Relaxed structures: I4/mmm TiGa3(112) on Fm-3m PrN(100)

1 cell of TiGa3(112) on 2 of PrN(100), with [1-10] along [001]; the film is strained by +2.0% and −1.9% in the plane and +0.1% along its normal. The learned potential PET-MAD placed the film on the substrate, for up to three pairs of terminations. DFT then relaxed up to 6 Å on each side of the interface, with the rest of the substrate held and the rest of the film rigid, and the same atoms of each slab alone.

The interface (18 Ga, 18 N, 18 Pr and 6 Ti atoms), relaxed in r2SCAN+rVV10:
60
Lattice="3.6786 3.6786 0 -3.6786 3.6786 0 0 0 50.4" pbc="T T F"
Pr 0.002 0.002 7.635
Pr 0.002 3.68 7.635
N -1.843 5.51 7.743
N 1.835 5.51 7.743
N -0.003 0.002 10.11
N -0.002 3.681 10.11
Pr -1.838 1.839 10.2
Pr -1.838 5.518 10.2
Pr 0 0 12.833
N -1.839 1.839 12.833
N 1.839 1.839 12.833
Pr 0 3.679 12.833
N 0 0 15.434
Pr -1.839 1.839 15.434
Pr 1.839 1.839 15.434
N 0 3.679 15.434
Pr 0 0 18.035
N -1.839 1.839 18.035
N 1.839 1.839 18.035
Pr 0 3.679 18.035
N 0 0 20.636
Pr -1.839 1.839 20.636
Pr 1.839 1.839 20.636
N 0 3.679 20.636
Pr 0 0 23.238
N -1.839 1.839 23.238
N 1.839 1.839 23.238
Pr 0 3.679 23.238
Pr 1.836 1.843 25.746
Pr -1.848 1.849 25.86
N -3.673 3.674 25.922
N -0.011 3.69 25.878
N 1.916 5.438 28.247
Pr -0.007 3.69 28.417
Pr -0.036 0.039 28.475
N -1.816 5.497 28.914
Ti -1.816 5.503 30.832
Ga -0.813 2.709 31.272
Ga 1.002 4.508 31.262
Ga -3.371 3.38 31.445
Ti -0.987 1.009 33.462
Ga 0.883 2.817 33.457
Ga -1.856 3.756 33.575
Ga -0.055 5.553 33.577
Ga 0.759 1.092 35.782
Ga -1.964 1.985 35.795
Ga 2.608 2.941 35.782
Ti -0.145 3.845 35.774
Ga -0.227 2.096 38.038
Ti -2.99 3.011 38.038
Ga 1.607 3.929 38.038
Ga -1.153 4.851 38.037
Ga -0.276 0.302 40.239
Ga -1.231 3.093 40.292
Ga 0.614 4.936 40.291
Ti 1.496 2.207 40.383
Ti -1.267 1.294 42.388
Ga -2.293 4.079 42.565
Ga -0.378 5.998 42.563
Ga 0.315 3.389 42.704

The strained slab of I4/mmm TiGa3(112) alone (18 Ga and 6 Ti atoms), relaxed in r2SCAN+rVV10:
24
Lattice="3.6786 3.6786 0 -3.6786 3.6786 0 0 0 25.6" pbc="T T F"
Ga -3.493 3.52 6.922
Ga -0.867 2.809 7.083
Ga 0.899 4.572 7.082
Ti 1.824 1.882 7.311
Ti -0.959 0.988 9.272
Ga 0.781 2.927 9.438
Ga -1.913 3.791 9.411
Ga -0.082 5.621 9.41
Ga -1.972 2.001 11.641
Ga 0.77 1.095 11.666
Ga 2.614 2.937 11.665
Ti -0.151 3.859 11.694
Ga -0.225 2.102 13.929
Ti -2.988 3.016 13.928
Ga 1.609 3.934 13.928
Ga -1.151 4.856 13.927
Ga -0.274 0.307 16.13
Ga -1.229 3.098 16.183
Ga 0.617 4.941 16.181
Ti 1.498 2.212 16.274
Ti -1.265 1.3 18.279
Ga -2.291 4.084 18.456
Ga -0.376 6.003 18.453
Ga 0.317 3.395 18.594
